Relaxed structures: P4/nmm BaHfN2(001) on I-42d MgGeP2(001)

2 cells of BaHfN2(001) on 1 of MgGeP2(001), with [1-10] along [100]; the film is strained by −1.5% and −1.5% in the plane and +1.9% along its normal. The learned potential PET-MAD placed the film on the substrate, for up to three pairs of terminations. DFT then relaxed up to 6 Å on each side of the interface, with the rest of the substrate held and the rest of the film rigid, and the same atoms of each slab alone.

The interface (12 Ba, 7 Ge, 12 Hf, 7 Mg, 24 N and 14 P atoms), relaxed in r2SCAN+rVV10:
76
Lattice="5.7457 0 0 0 5.7457 0 0 0 57.6" pbc="T T F"
P 1.785 5.027 7.197
Mg 2.581 3.058 8.488
Ge 0.434 5.415 8.84
P 4.481 4.212 9.876
P 1.267 1.479 9.98
Mg 2.942 0.008 11.224
Ge 5.731 2.866 11.338
P 4.308 1.596 12.637
P 1.465 4.161 12.589
Mg 0 0 13.938
Ge 2.873 2.873 13.938
P 1.61 1.436 15.262
P 4.136 4.309 15.262
Ge 2.873 0 16.585
Mg 0 2.873 16.585
P 4.309 1.263 17.909
P 1.436 4.483 17.909
Ge 0 0 19.232
Mg 2.873 2.873 19.232
P 1.278 1.462 20.53
P 4.449 4.3 20.597
Mg 2.785 0.008 21.923
Ge 5.729 2.816 21.901
P 4.334 1.521 23.283
P 1.233 4.248 23.288
Ge 3.083 3.207 24.286
Mg 5.025 5.167 24.903
P 2.097 1.51 25.601
Ba 5 2.088 26.758
Ba 2.157 4.693 26.99
N 5.072 4.985 27.148
N 2.126 1.893 27.283
Hf 2.135 1.961 29.239
Hf 5.025 4.909 29.155
N 0.699 3.444 29.915
N 3.576 3.443 29.881
N 0.7 0.56 30.008
N 3.58 0.557 29.993
Hf 5.009 2.015 30.682
Hf 2.141 4.859 30.69
N 5.01 2.001 32.667
N 2.137 4.873 32.667
Ba 2.138 2.002 32.918
Ba 5.011 4.875 32.918
Ba 5.01 2.002 35.473
Ba 2.137 4.875 35.473
N 2.136 2 35.724
N 5.009 4.873 35.724
Hf 2.137 2 37.712
Hf 5.01 4.873 37.712
N 0.7 0.564 38.454
N 3.574 0.563 38.451
N 0.701 3.436 38.451
N 3.573 3.437 38.454
Hf 5.009 2.001 39.194
Hf 2.136 4.874 39.194
N 5.01 2.001 41.182
N 2.137 4.873 41.182
Ba 2.138 2.002 41.433
Ba 5.011 4.875 41.433
Ba 5.01 2.002 43.988
Ba 2.137 4.875 43.988
N 2.136 2 44.239
N 5.009 4.873 44.239
Hf 2.138 1.998 46.225
Hf 5.011 4.871 46.225
N 0.702 0.561 46.96
N 3.574 0.56 46.959
N 0.701 3.433 46.959
N 3.575 3.433 46.96
Hf 5.01 1.996 47.709
Hf 2.137 4.869 47.709
N 5.007 1.988 49.682
N 2.134 4.861 49.682
Ba 2.143 2 50.082
Ba 5.016 4.873 50.082

The strained slab of P4/nmm BaHfN2(001) alone (12 Ba, 12 Hf and 24 N atoms), relaxed in r2SCAN+rVV10:
48
Lattice="5.7457 0 0 0 5.7457 0 0 0 38.4" pbc="T T F"
Ba 4.848 1.886 7.66
Ba 1.975 4.759 7.66
N 1.985 1.897 7.985
N 4.858 4.77 7.985
Hf 1.981 1.894 9.958
Hf 4.854 4.766 9.958
N 0.544 0.457 10.699
N 3.418 0.458 10.699
N 0.545 3.33 10.699
N 3.417 3.33 10.699
Hf 4.854 1.894 11.435
Hf 1.981 4.767 11.435
N 4.852 1.893 13.417
N 1.979 4.766 13.417
Ba 1.98 1.895 13.668
Ba 4.853 4.768 13.668
Ba 4.853 1.895 16.223
Ba 1.98 4.768 16.223
N 1.978 1.893 16.474
N 4.851 4.765 16.474
Hf 1.979 1.893 18.462
Hf 4.852 4.766 18.462
N 0.542 0.457 19.204
N 3.416 0.456 19.201
N 0.543 3.329 19.201
N 3.415 3.33 19.204
Hf 4.851 1.894 19.944
Hf 1.979 4.767 19.944
N 4.852 1.893 21.931
N 1.979 4.766 21.931
Ba 1.98 1.895 22.182
Ba 4.853 4.768 22.182
Ba 4.853 1.895 24.738
Ba 1.98 4.768 24.738
N 1.978 1.893 24.989
N 4.851 4.765 24.989
Hf 1.98 1.891 26.975
Hf 4.853 4.764 26.975
N 0.545 0.453 27.71
N 3.417 0.453 27.709
N 0.544 3.325 27.709
N 3.417 3.326 27.71
Hf 4.852 1.889 28.459
Hf 1.979 4.762 28.459
N 4.849 1.881 30.432
N 1.976 4.754 30.432
Ba 1.985 1.893 30.832
Ba 4.858 4.766 30.832
